Relaxed structures from a DFT study of interstitial H in amorphous In-Ga oxide (In:Ga = 1:2)

They can include metastable forms and reference structures, such as a clean host or a free molecule. Learned potentials proposed many of the starting structures, and made any amorphous part.

A periodic cell (Ga48HIn24O108, charge +1), relaxed in r2SCAN:
181
Lattice="13.1035 0 0 0 13.1035 0 0 0 13.1035" pbc="T T T"
O 3.255 2.676 0.001
O 3.107 9.998 0.03
O 3.035 12.86 0.064
In 9.299 10.343 0.205
Ga 4.551 6.145 0.294
O 0.705 8.239 0.473
O 6.469 6.537 0.841
O 8.581 8.439 0.814
O 0.553 11.166 0.854
O 5.961 9.496 1.002
O 10.852 0.758 1.113
Ga 3.069 1.232 1.156
O 5.987 3.478 1.159
O 3.656 7.771 1.237
O 8.585 2.844 1.252
In 7.76 4.848 1.282
O 9.683 5.978 1.292
Ga 11.67 5.361 1.434
Ga 4.194 9.552 1.505
In 6.928 1.576 1.57
Ga 0.357 3.134 1.619
O 11.009 9.913 1.57
O 11.555 3.467 1.712
Ga 6.914 8.104 1.734
O 9.083 11.731 1.703
Ga 10.181 2.305 1.979
O 4.267 5.349 1.993
O 1.576 1.865 2.128
O 0.435 4.858 2.251
O 11.961 6.99 2.318
Ga 0.525 7.839 2.292
In 10.074 7.935 2.301
In 11.049 11.99 2.335
O 4.132 1.012 2.598
O 6.825 12.886 2.569
Ga 5.25 3.892 2.849
In 1.304 11.094 2.839
O 3.285 10.191 2.936
Ga 3.611 6.779 2.996
O 1.781 6.9 3.278
O 7.785 7.755 3.3
O 0.246 9.347 3.32
Ga 8.137 11.856 3.267
O 6.916 4.901 3.387
O 12.711 12.395 3.38
O 4.955 8.154 3.468
O 9.643 2.229 3.747
O 6.467 2.37 3.678
Ga 2.813 1.62 3.809
O 3.738 3.33 3.809
O 2.126 12.696 3.914
Ga 0.625 5.489 4.015
In 5.596 0.414 4.115
O 10.123 8.677 4.247
O 7.518 10.403 4.211
O 9.762 12.287 4.218
In 6.28 6.658 4.463
Ga 4.333 9.621 4.507
O 4.318 5.99 4.646
In 8.06 3.454 4.694
Ga 0.411 0.115 4.842
O 12.482 4.078 4.841
O 4.953 11.455 4.779
O 1.334 1.807 4.907
Ga 8.369 8.85 4.865
In 12.079 8.911 4.917
O 9.739 5.17 5.063
O 12.729 6.76 5.063
In 10.192 1.026 5.327
Ga 3.638 4.427 5.289
O 1.815 4.737 5.343
O 3.988 0.957 5.378
O 7.179 12.841 5.442
O 2.869 9.835 5.685
O 11.648 10.836 5.738
In 3.068 12.024 5.701
Ga 0.738 3.27 5.777
Ga 6.528 11.043 5.799
Ga 9.923 11.283 5.849
O 12.153 0.925 5.934
O 7.638 7.429 5.901
O 5.707 9.27 5.924
Ga 11.361 4.95 5.996
O 1.024 12.186 6.276
O 8.694 2.118 6.372
O 7.333 4.739 6.36
Ga 8.723 5.981 6.358
O 8.779 9.991 6.453
O 4.662 3.68 6.599
Ga 0.359 7.086 6.78
O 12.887 8.805 6.844
Ga 4.539 1.858 6.877
O 9.551 12.702 6.979
Ga 7.711 0.456 7.1
O 2.149 7.405 7.194
O 5.154 6.495 7.308
O 10.716 3.889 7.399
Ga 2.666 9.21 7.373
In 12.959 10.882 7.393
O 0.541 2.85 7.543
O 12.547 5.67 7.488
Ga 5.845 8.267 7.457
O 6.05 1.185 7.661
Ga 12.743 1.275 7.696
O 6.787 11.384 7.689
O 3.643 12.048 7.673
Ga 6.236 4.984 7.821
O 9.751 6.373 7.774
Ga 3.414 6.323 7.966
Ga 9.584 2.561 8.089
O 2.59 4.708 8.113
O 3.248 1.681 8.218
Ga 8.301 10.218 8.308
O 4.232 8.916 8.363
O 11.117 1.482 8.489
O 1.532 10.123 8.523
O 7.191 8.742 8.594
Ga 2.609 0.044 8.811
O 0.675 0.065 8.753
O 8.429 1.175 8.816
In 0.608 4.523 8.874
Ga 10.607 5.023 8.942
O 11.729 11.311 9.045
In 5.117 11.389 9.043
O 5.733 3.783 9.094
O 9.788 9.197 9.132
O 7.153 6.003 9.162
In 10.268 12.885 9.196
In 3.703 3.378 9.336
In 8.765 7.398 9.352
O 9.212 3.806 9.491
In 6.53 1.855 9.63
O 8.785 11.526 9.624
O 3.706 6.575 9.774
O 12.054 4.078 10.035
O 0.735 6.315 10.158
Ga 11.009 10.021 10.189
O 3.494 12.283 10.195
O 10.387 6.291 10.317
Ga 4.149 8.407 10.28
Ga 1.139 9.766 10.256
O 6.236 12.855 10.395
O 5.191 9.951 10.568
Ga 0.255 13.059 10.623
O 2.155 4.01 10.664
O 12.596 9.028 10.737
O 4.668 2.16 10.829
Ga 2.363 5.908 10.893
O 11.609 0.279 11.036
O 1.611 1.132 10.959
O 2.4 8.652 10.993
In 6.516 5.952 11.108
Ga 7.839 12.215 11.056
In 12.155 6.9 11.237
O 0.958 11.376 11.231
Ga 8.967 3.652 11.303
O 7.971 7.663 11.393
O 7.473 2.546 11.456
In 4.498 0.186 11.657
O 5.145 7.544 11.736
H 7.899 1.68 11.772
Ga 12.015 3.739 11.846
O 8.822 0.403 11.884
Ga 1.864 2.643 11.894
O 10.804 10.714 11.903
In 6.477 9.155 11.994
O 10.436 2.787 12.064
O 5.094 4.803 12.091
O 8.333 5.158 12.203
O 7.65 10.808 12.178
Ga 10.511 0.893 12.384
Ga 5.095 2.985 12.582
O 2.741 6.325 12.588
Ga 9.266 6.956 12.625
O 10.863 7.914 12.57
O 12.035 5.355 12.711
O 0.297 2.935 12.819
Ga 1.976 11.427 12.813
Ga 2.438 8.176 12.885
In 12.308 9.668 13.027
O 5.612 1.186 13.097

A periodic cell (Ga48HIn24O108, charge +1), relaxed in HSE06:
181
Lattice="13.1035 0 0 0 13.1035 0 0 0 13.1035" pbc="T T T"
O 5.618 1.206 0.005
O 3.258 2.668 0.008
O 3.124 9.999 0.028
O 3.052 12.863 0.058
In 9.305 10.355 0.197
Ga 4.546 6.15 0.298
O 0.717 8.258 0.477
O 6.486 6.535 0.829
O 8.614 8.454 0.816
O 0.58 11.161 0.845
O 5.964 9.487 0.982
O 10.826 0.753 1.112
Ga 3.07 1.226 1.162
O 5.994 3.489 1.17
O 3.664 7.77 1.226
O 8.578 2.851 1.268
In 7.769 4.853 1.291
O 9.681 5.99 1.297
Ga 11.672 5.36 1.43
Ga 4.201 9.544 1.506
In 6.921 1.595 1.585
Ga 0.354 3.134 1.616
O 11.024 9.934 1.558
O 11.553 3.464 1.709
Ga 6.943 8.108 1.694
O 9.081 11.7 1.72
Ga 10.177 2.309 1.982
O 4.281 5.362 1.995
O 1.576 1.868 2.123
O 0.417 4.851 2.257
O 11.967 6.996 2.295
Ga 0.531 7.84 2.29
In 10.104 7.954 2.278
In 11.036 11.997 2.34
O 4.114 0.981 2.611
O 6.84 12.915 2.589
In 1.3 11.091 2.832
Ga 5.262 3.909 2.855
O 3.286 10.201 2.924
Ga 3.614 6.783 2.996
O 1.787 6.888 3.252
O 7.755 7.788 3.286
O 0.254 9.346 3.318
Ga 8.132 11.859 3.275
O 6.93 4.908 3.394
O 12.7 12.388 3.375
O 4.918 8.161 3.475
O 6.47 2.377 3.688
Ga 2.812 1.616 3.814
O 9.647 2.24 3.753
O 3.749 3.32 3.791
O 2.105 12.671 3.932
Ga 0.627 5.489 4.011
In 5.591 0.417 4.122
O 10.125 8.67 4.222
O 7.53 10.422 4.242
O 9.754 12.302 4.22
In 6.28 6.686 4.432
Ga 4.314 9.63 4.508
O 4.345 5.973 4.63
In 8.058 3.46 4.703
Ga 0.403 0.101 4.843
O 4.939 11.455 4.792
O 1.33 1.796 4.901
O 12.488 4.085 4.853
Ga 8.374 8.851 4.858
In 12.074 8.917 4.897
O 12.759 6.784 5.028
O 9.742 5.147 5.093
In 10.198 1.033 5.318
Ga 3.646 4.418 5.267
O 1.823 4.722 5.318
O 3.984 0.947 5.383
O 7.151 12.845 5.464
O 2.864 9.843 5.695
O 11.629 10.825 5.732
In 3.053 12.024 5.715
Ga 0.746 3.265 5.767
Ga 6.506 11.04 5.81
Ga 9.91 11.29 5.847
O 12.149 0.93 5.929
O 7.654 7.41 5.862
O 5.7 9.252 5.911
Ga 11.357 4.915 6.018
O 1.004 12.184 6.29
O 8.711 2.127 6.365
O 7.346 4.723 6.398
Ga 8.72 5.974 6.364
O 8.8 9.979 6.461
O 4.627 3.662 6.587
Ga 0.363 7.088 6.744
O 12.88 8.8 6.814
Ga 4.533 1.854 6.88
O 9.543 12.717 6.96
Ga 7.719 0.51 7.077
O 2.146 7.395 7.183
O 5.157 6.488 7.337
O 10.726 3.882 7.43
Ga 2.651 9.199 7.372
In 12.945 10.858 7.375
O 0.531 2.857 7.533
O 12.553 5.675 7.456
Ga 5.819 8.274 7.456
O 6.045 1.177 7.664
Ga 12.746 1.277 7.692
O 6.748 11.316 7.695
O 3.622 12.044 7.685
O 9.727 6.356 7.797
Ga 6.258 5.002 7.858
Ga 3.41 6.325 7.974
Ga 9.596 2.554 8.105
O 2.577 4.718 8.138
O 3.253 1.68 8.23
Ga 8.285 10.194 8.304
O 4.209 8.889 8.356
O 11.117 1.459 8.487
O 1.506 10.099 8.514
O 7.196 8.699 8.57
O 0.679 0.091 8.77
Ga 2.605 0.05 8.818
O 8.422 1.187 8.802
In 0.594 4.538 8.858
Ga 10.589 5.02 8.963
O 11.712 11.288 9.017
O 5.715 3.757 9.062
In 5.113 11.419 9.05
O 7.159 5.975 9.225
O 9.759 9.192 9.172
In 10.269 12.863 9.163
In 3.697 3.378 9.332
In 8.756 7.388 9.368
O 9.222 3.794 9.509
In 6.526 1.858 9.624
O 8.77 11.539 9.592
O 3.685 6.583 9.779
O 12.06 4.088 10.034
O 0.723 6.301 10.176
Ga 11.013 10.01 10.188
O 3.514 12.32 10.2
O 10.389 6.298 10.325
Ga 4.142 8.405 10.275
Ga 1.136 9.77 10.255
O 6.238 12.865 10.404
O 5.197 9.946 10.533
Ga 0.257 13.067 10.634
O 2.171 4.007 10.671
O 12.599 9.029 10.737
O 4.678 2.178 10.837
Ga 2.358 5.899 10.893
O 11.606 0.259 11.036
O 1.599 1.135 10.995
O 2.403 8.669 10.994
Ga 7.846 12.216 11.041
In 6.536 5.974 11.165
In 12.152 6.899 11.239
O 0.976 11.382 11.225
Ga 8.968 3.644 11.316
O 7.486 2.529 11.441
O 7.976 7.667 11.417
In 4.508 0.217 11.663
O 5.154 7.559 11.724
H 7.907 1.668 11.755
Ga 12.017 3.744 11.844
O 8.826 0.394 11.877
Ga 1.869 2.652 11.902
O 10.81 10.692 11.903
In 6.468 9.174 11.973
O 10.445 2.781 12.06
O 5.107 4.814 12.109
O 8.348 5.152 12.216
O 7.669 10.798 12.153
Ga 10.51 0.889 12.375
Ga 5.092 2.997 12.594
O 2.748 6.338 12.579
Ga 9.284 6.955 12.629
O 10.882 7.906 12.577
O 12.02 5.355 12.708
O 0.303 2.959 12.819
Ga 1.999 11.427 12.806
Ga 2.444 8.185 12.88
In 12.318 9.673 13.03

A periodic cell (Ga48HIn24O108, charge -1), relaxed in r2SCAN:
181
Lattice="13.1035 0 0 0 13.1035 0 0 0 13.1035" pbc="T T T"
O 5.139 1.175 0.026
O 3.252 2.893 0.031
O 3.136 9.945 0.038
O 2.965 12.843 0.066
In 9.327 10.295 0.196
Ga 4.547 6.114 0.326
O 0.734 8.217 0.484
O 6.479 6.521 0.822
O 8.625 8.398 0.819
In 7.103 1.335 0.877
O 0.54 11.119 0.869
Ga 3.352 1.291 1.032
O 5.977 9.479 1.008
O 10.775 0.698 1.137
O 8.627 2.835 1.193
O 6.048 3.316 1.175
O 3.679 7.707 1.225
In 7.76 4.797 1.298
O 9.731 5.943 1.312
Ga 11.683 5.315 1.471
Ga 4.211 9.488 1.518
Ga 0.406 3.092 1.605
O 11.038 9.893 1.578
O 11.585 3.399 1.699
Ga 6.962 8.078 1.698
O 9.052 11.61 1.752
O 1.656 1.839 2.032
Ga 10.165 2.289 2
O 4.35 5.299 2.017
O 0.419 4.808 2.294
O 11.997 6.964 2.331
Ga 0.555 7.819 2.312
In 10.113 7.912 2.284
In 11.01 11.956 2.366
O 7.002 0.104 2.597
O 4.104 0.935 2.63
In 1.275 11.085 2.841
Ga 5.3 3.771 2.858
O 3.249 10.144 2.907
Ga 3.646 6.713 3.013
O 1.819 6.852 3.251
O 7.762 7.803 3.315
O 0.255 9.331 3.329
Ga 8.112 11.962 3.283
O 7.03 4.935 3.352
O 12.672 12.379 3.409
O 4.934 8.123 3.473
Ga 2.715 1.603 3.697
O 3.643 3.311 3.714
O 9.653 2.293 3.782
O 2.054 12.686 3.899
In 5.636 0.599 4.049
Ga 0.615 5.484 4.04
O 6.281 2.604 4.079
O 10.127 8.676 4.228
O 7.549 10.481 4.243
O 9.757 12.339 4.229
In 6.314 6.629 4.454
Ga 4.318 9.606 4.479
O 4.951 11.447 4.644
O 4.353 5.934 4.656
In 8.052 3.502 4.757
Ga 0.369 0.095 4.887
O 1.258 1.804 4.856
O 12.439 4.105 4.928
Ga 8.374 8.893 4.858
In 12.068 8.94 4.921
O 12.829 6.852 5.024
Ga 3.626 4.355 5.224
O 9.758 5.207 5.191
O 3.959 0.935 5.333
O 1.804 4.706 5.33
In 10.155 1.063 5.365
O 7.125 12.913 5.419
O 2.84 9.837 5.635
In 3.101 12.03 5.584
O 11.652 10.887 5.724
Ga 6.46 11.11 5.732
Ga 0.721 3.252 5.794
O 7.646 7.469 5.908
O 5.687 9.303 5.897
Ga 9.916 11.325 5.862
O 12.119 0.899 6.004
Ga 11.334 4.903 6.148
O 1.059 12.212 6.333
O 8.689 2.169 6.415
O 7.3 4.821 6.395
Ga 8.714 6.037 6.442
O 8.864 9.961 6.467
O 4.536 3.651 6.624
Ga 4.542 1.824 6.814
Ga 0.374 7.138 6.759
O 12.804 8.826 6.88
O 9.495 12.73 6.977
Ga 7.649 0.438 7.13
O 2.148 7.484 7.189
O 5.145 6.529 7.304
Ga 5.839 8.3 7.423
Ga 2.698 9.299 7.361
In 12.917 10.907 7.413
O 12.555 5.717 7.452
O 3.698 11.914 7.544
O 0.475 2.857 7.571
O 10.675 3.896 7.573
O 6.777 11.418 7.599
O 5.988 1.161 7.71
Ga 12.684 1.269 7.776
Ga 6.234 5.053 7.88
O 9.701 6.342 7.917
Ga 3.391 6.355 7.93
O 3.187 1.613 8.103
O 2.505 4.771 8.081
Ga 9.532 2.53 8.17
O 4.24 8.939 8.346
Ga 8.297 10.249 8.284
O 1.516 10.159 8.513
O 11.062 1.441 8.576
O 7.184 8.773 8.564
Ga 2.595 13.028 8.566
O 0.702 0.101 8.801
O 8.337 1.187 8.815
In 0.531 4.564 8.876
In 5.188 11.438 9.03
O 5.669 3.807 9.053
Ga 10.437 4.975 9.149
O 11.672 11.355 9.056
In 3.625 3.351 9.18
O 7.136 6.041 9.221
O 9.796 9.218 9.166
In 8.726 7.466 9.412
In 10.174 12.889 9.376
O 8.599 11.531 9.583
In 6.503 1.904 9.705
O 9.113 3.706 9.653
O 3.699 6.598 9.737
O 3.43 12.213 10.013
O 11.993 4.157 10.092
O 0.723 6.35 10.151
Ga 11.04 10.028 10.2
Ga 4.17 8.422 10.256
Ga 1.173 9.78 10.256
O 10.297 6.32 10.486
O 5.203 9.979 10.539
O 6.158 12.899 10.454
O 2.109 4.035 10.584
Ga 0.526 0.018 10.707
O 4.565 2.236 10.747
O 12.625 9.036 10.734
Ga 2.373 5.912 10.847
O 1.916 1.164 11.033
O 2.419 8.649 10.979
Ga 7.797 12.317 11.148
O 11.99 0.465 11.211
In 6.552 5.963 11.184
O 9.338 0.247 11.302
In 12.171 6.89 11.266
O 1.047 11.365 11.257
O 7.979 7.668 11.441
In 4.178 0.287 11.475
Ga 8.774 3.445 11.483
O 7.137 2.635 11.622
O 5.151 7.581 11.707
Ga 1.91 2.749 11.914
Ga 11.959 3.724 11.889
O 10.849 10.718 11.916
In 6.471 9.189 11.983
O 10.403 2.754 12.116
O 5.091 4.855 12.11
O 7.722 10.774 12.133
O 8.34 5.128 12.256
Ga 10.678 0.876 12.383
Ga 5.143 3.029 12.49
O 2.735 6.3 12.558
Ga 9.342 6.863 12.571
O 10.904 7.916 12.607
O 12.037 5.347 12.744
O 0.301 2.948 12.79
H 7.643 0.047 12.899
Ga 2.458 8.141 12.869
Ga 1.993 11.37 12.882
In 12.331 9.645 13.036

A periodic cell (Ga48HIn24O108, charge -1), relaxed in HSE06:
181
Lattice="13.1035 0 0 0 13.1035 0 0 0 13.1035" pbc="T T T"
O 5.175 1.175 0.034
O 3.284 2.876 0.035
O 3.153 9.943 0.041
O 2.984 12.85 0.059
In 9.323 10.326 0.19
Ga 4.533 6.105 0.337
O 0.742 8.233 0.485
O 6.49 6.522 0.809
O 8.652 8.426 0.816
In 7.122 1.349 0.904
O 0.569 11.108 0.87
Ga 3.377 1.285 1.038
O 5.97 9.472 0.986
O 10.706 0.689 1.133
O 8.622 2.871 1.232
O 6.062 3.325 1.181
O 3.675 7.699 1.216
In 7.77 4.815 1.312
O 9.726 5.968 1.326
Ga 11.678 5.31 1.461
Ga 4.21 9.47 1.53
Ga 0.418 3.102 1.6
O 11.049 9.926 1.558
O 11.593 3.389 1.69
Ga 6.981 8.089 1.656
O 9.043 11.571 1.787
O 1.667 1.853 2.036
Ga 10.165 2.297 1.995
O 4.357 5.305 2.025
In 10.155 7.944 2.247
O 0.399 4.806 2.304
O 12.004 6.965 2.306
Ga 0.558 7.818 2.306
In 10.991 11.977 2.363
O 6.992 0.107 2.609
O 4.09 0.901 2.645
In 1.258 11.076 2.845
Ga 5.323 3.784 2.861
O 3.231 10.142 2.9
Ga 3.634 6.711 3.012
O 1.811 6.842 3.242
O 7.715 7.843 3.295
O 0.247 9.322 3.332
Ga 8.095 11.964 3.294
O 7.026 4.954 3.362
O 12.648 12.376 3.414
O 4.885 8.13 3.457
Ga 2.71 1.599 3.696
O 3.672 3.295 3.704
O 9.664 2.307 3.784
O 2.028 12.658 3.921
Ga 0.609 5.477 4.041
In 5.629 0.619 4.054
O 6.312 2.608 4.071
O 10.125 8.669 4.194
O 9.74 12.359 4.237
O 7.556 10.498 4.276
In 6.296 6.675 4.418
Ga 4.279 9.6 4.481
O 4.362 5.934 4.649
O 4.92 11.425 4.664
In 8.063 3.525 4.755
Ga 8.374 8.883 4.839
Ga 0.36 0.083 4.894
O 1.259 1.788 4.862
O 12.448 4.094 4.941
In 12.053 8.935 4.909
O 12.821 6.843 5.015
Ga 3.632 4.351 5.202
O 9.757 5.169 5.209
O 3.957 0.922 5.336
In 10.181 1.074 5.341
O 1.808 4.684 5.305
O 7.084 12.91 5.437
In 3.081 12.029 5.605
O 2.821 9.842 5.653
O 11.617 10.866 5.731
Ga 6.422 11.088 5.734
Ga 0.729 3.24 5.796
O 7.671 7.433 5.852
O 5.67 9.234 5.853
Ga 9.886 11.322 5.85
O 12.114 0.901 6.017
Ga 11.338 4.881 6.155
O 1.024 12.203 6.348
O 8.715 2.17 6.401
Ga 8.714 6.021 6.442
O 7.329 4.787 6.453
O 8.872 9.937 6.462
O 4.497 3.628 6.603
Ga 0.363 7.127 6.743
Ga 4.52 1.819 6.82
O 12.806 8.819 6.848
O 9.467 12.737 6.959
Ga 7.654 0.573 7.054
O 2.134 7.46 7.182
O 5.146 6.509 7.338
Ga 5.791 8.3 7.418
Ga 2.659 9.275 7.363
In 12.895 10.885 7.403
O 12.555 5.71 7.451
O 0.468 2.854 7.572
O 10.697 3.882 7.584
O 6.688 11.269 7.585
O 3.667 11.941 7.56
O 5.983 1.162 7.701
Ga 12.686 1.266 7.796
Ga 6.264 5.069 7.925
Ga 3.386 6.349 7.94
O 9.695 6.327 7.919
O 3.19 1.62 8.125
O 2.497 4.772 8.103
Ga 9.565 2.534 8.198
O 4.202 8.91 8.334
Ga 8.239 10.183 8.253
O 7.183 8.679 8.527
O 1.481 10.136 8.512
O 11.062 1.404 8.604
Ga 2.59 13.047 8.6
O 0.704 0.12 8.838
O 8.327 1.215 8.786
In 0.53 4.565 8.879
O 5.652 3.777 9.011
O 11.632 11.345 9.031
In 5.182 11.474 9.027
In 3.624 3.353 9.187
Ga 10.458 4.98 9.15
O 9.763 9.209 9.192
In 10.07 12.824 9.197
O 7.155 5.997 9.295
In 8.73 7.438 9.425
O 8.514 11.499 9.519
In 6.498 1.915 9.702
O 9.142 3.714 9.657
O 3.68 6.607 9.743
O 3.46 12.237 10.027
O 12.006 4.144 10.095
O 0.712 6.335 10.174
Ga 4.166 8.425 10.249
Ga 11.033 10.016 10.195
Ga 1.168 9.789 10.265
O 10.319 6.327 10.472
O 5.223 9.975 10.488
O 6.175 12.924 10.457
O 2.131 4.037 10.591
Ga 0.561 0.044 10.748
O 12.623 9.044 10.737
O 4.586 2.252 10.756
Ga 2.37 5.908 10.849
O 1.974 1.181 11.029
O 2.423 8.667 10.981
Ga 7.817 12.311 11.101
O 9.422 0.149 11.211
In 6.566 6.005 11.249
In 12.172 6.876 11.283
O 1.07 11.376 11.262
O 12.165 0.628 11.44
In 4.19 0.318 11.483
Ga 8.777 3.48 11.478
O 7.993 7.695 11.458
O 7.146 2.668 11.594
O 5.165 7.612 11.692
Ga 1.937 2.756 11.922
Ga 11.961 3.686 11.889
O 10.845 10.691 11.915
In 6.463 9.229 11.961
O 10.379 2.747 12.115
O 5.106 4.866 12.127
O 7.707 10.819 12.152
O 8.358 5.151 12.271
Ga 10.659 0.865 12.361
Ga 5.171 3.035 12.495
O 2.741 6.311 12.551
Ga 9.35 6.88 12.587
O 10.926 7.902 12.623
O 11.994 5.322 12.733
O 0.347 3.015 12.798
H 7.809 0.167 12.908
Ga 2.462 8.15 12.864
Ga 2.019 11.371 12.888
In 12.338 9.655 13.034

A periodic cell (Ga48HIn24O108, charge +1), relaxed in r2SCAN:
181
Lattice="13.1035 0 0 0 13.1035 0 0 0 13.1035" pbc="T T T"
O 3.149 9.972 0.013
O 3.157 12.797 0.127
In 9.314 10.373 0.156
Ga 4.541 6.18 0.291
O 0.712 8.28 0.455
O 6.463 6.555 0.855
O 8.58 8.535 0.857
O 0.591 11.215 0.851
O 5.959 9.506 1.027
O 10.821 0.764 1.148
O 5.977 3.421 1.134
Ga 3.063 1.22 1.162
O 3.652 7.761 1.226
O 8.592 2.88 1.256
In 7.776 4.908 1.312
O 9.719 5.984 1.255
Ga 11.676 5.367 1.464
Ga 4.196 9.536 1.52
O 11.058 9.99 1.518
Ga 0.354 3.136 1.631
In 6.969 1.631 1.698
O 11.558 3.46 1.706
Ga 6.954 8.125 1.735
O 9.076 11.756 1.662
Ga 10.175 2.324 2.009
O 4.259 5.343 1.971
O 1.581 1.863 2.106
In 10.159 7.999 2.155
O 0.418 4.842 2.296
O 11.998 7.003 2.312
Ga 0.551 7.866 2.283
In 11.034 12.005 2.358
O 4.154 1.017 2.583
O 6.82 12.894 2.562
Ga 5.224 3.906 2.816
In 1.283 11.121 2.843
O 3.25 10.192 2.921
Ga 3.614 6.772 2.99
O 1.792 6.898 3.249
Ga 8.13 11.834 3.228
O 7.732 7.722 3.33
O 0.24 9.373 3.3
O 6.908 4.885 3.379
O 12.704 12.437 3.392
O 4.913 8.149 3.475
O 6.449 2.375 3.717
Ga 2.81 1.621 3.808
O 9.611 2.236 3.764
O 3.719 3.327 3.781
O 2.107 12.726 3.907
Ga 0.608 5.52 4.04
In 5.583 0.396 4.117
O 10.131 8.698 4.142
O 7.522 10.392 4.192
O 9.744 12.291 4.183
In 6.278 6.652 4.49
Ga 4.296 9.606 4.495
O 4.326 5.962 4.627
O 4.936 11.436 4.731
In 8.035 3.463 4.755
Ga 8.395 8.825 4.817
Ga 0.384 0.148 4.871
O 1.309 1.836 4.888
O 12.443 4.112 4.909
In 12.062 8.931 4.891
O 12.802 6.857 5.025
O 9.725 5.139 5.194
Ga 3.615 4.414 5.267
O 1.798 4.738 5.342
O 3.969 0.954 5.359
In 10.146 1.022 5.354
O 7.148 12.841 5.426
In 3.053 12.013 5.645
O 2.828 9.835 5.662
O 11.654 10.878 5.69
Ga 0.716 3.279 5.799
Ga 6.509 11.033 5.752
Ga 9.917 11.3 5.824
O 7.665 7.436 5.925
O 5.684 9.268 5.907
O 12.125 0.954 5.966
Ga 11.32 4.869 6.139
O 1.026 12.246 6.327
O 8.675 2.143 6.405
O 7.27 4.777 6.377
O 8.828 9.956 6.413
Ga 8.698 5.981 6.454
O 4.596 3.669 6.601
Ga 0.341 7.133 6.763
Ga 4.543 1.845 6.858
O 12.8 8.829 6.864
O 9.511 12.712 6.929
Ga 7.683 0.372 7.132
O 2.122 7.456 7.216
O 5.111 6.519 7.296
Ga 5.825 8.281 7.445
Ga 2.668 9.257 7.375
In 12.906 10.902 7.386
O 12.539 5.7 7.45
O 0.488 2.858 7.572
O 10.69 3.862 7.57
O 6.796 11.398 7.634
O 3.689 11.983 7.589
O 6.033 1.178 7.666
Ga 12.693 1.269 7.746
Ga 6.18 5.016 7.845
O 9.692 6.289 7.934
Ga 3.37 6.341 7.961
Ga 9.545 2.493 8.147
O 2.518 4.74 8.124
O 3.223 1.633 8.172
Ga 8.332 10.213 8.242
O 4.232 8.96 8.362
O 1.513 10.175 8.502
O 11.075 1.416 8.562
O 7.184 8.769 8.564
Ga 2.602 13.058 8.659
O 0.707 0.136 8.825
O 8.378 1.129 8.826
In 0.522 4.557 8.872
In 5.144 11.367 9.02
O 5.651 3.79 9.068
O 9.816 9.161 9.094
O 11.709 11.351 9.058
Ga 10.444 4.949 9.152
O 7.101 6.025 9.184
In 3.632 3.351 9.27
In 8.7 7.442 9.388
O 8.742 11.487 9.546
In 10.268 12.92 9.527
In 6.536 1.896 9.632
O 9.121 3.68 9.634
O 3.703 6.596 9.761
O 11.991 4.136 10.098
Ga 11.031 9.999 10.14
O 3.442 12.208 10.087
O 0.723 6.316 10.165
Ga 1.162 9.787 10.239
Ga 4.167 8.419 10.281
O 6.173 12.876 10.402
O 10.284 6.307 10.538
O 5.231 9.948 10.559
O 2.148 4.007 10.663
O 12.619 9.032 10.719
Ga 0.425 13.1 10.704
O 4.625 2.167 10.804
Ga 2.372 5.904 10.871
O 2.41 8.663 10.97
Ga 7.794 12.194 10.968
In 6.527 5.96 11.148
O 11.825 0.378 11.161
O 1.824 1.081 11.161
In 12.196 6.921 11.293
O 1.006 11.363 11.267
O 7.979 7.661 11.434
In 4.279 0.251 11.539
O 9.142 0.258 11.47
O 7.127 2.687 11.526
Ga 8.779 3.457 11.457
O 5.142 7.567 11.751
O 10.816 10.721 11.842
Ga 11.973 3.732 11.901
Ga 1.944 2.7 11.957
In 6.481 9.175 12.035
O 10.396 2.764 12.128
O 5.055 4.862 12.083
O 8.311 5.115 12.238
O 7.637 10.856 12.172
Ga 10.585 0.889 12.419
H 6.591 1.132 12.364
Ga 5.278 3.05 12.449
Ga 9.401 6.796 12.435
O 2.715 6.33 12.573
O 10.895 7.932 12.639
O 12.038 5.359 12.741
O 0.332 2.971 12.824
Ga 2.037 11.404 12.842
Ga 2.443 8.178 12.863
O 5.856 1 12.996
In 12.353 9.747 12.985
O 3.413 2.604 13.091
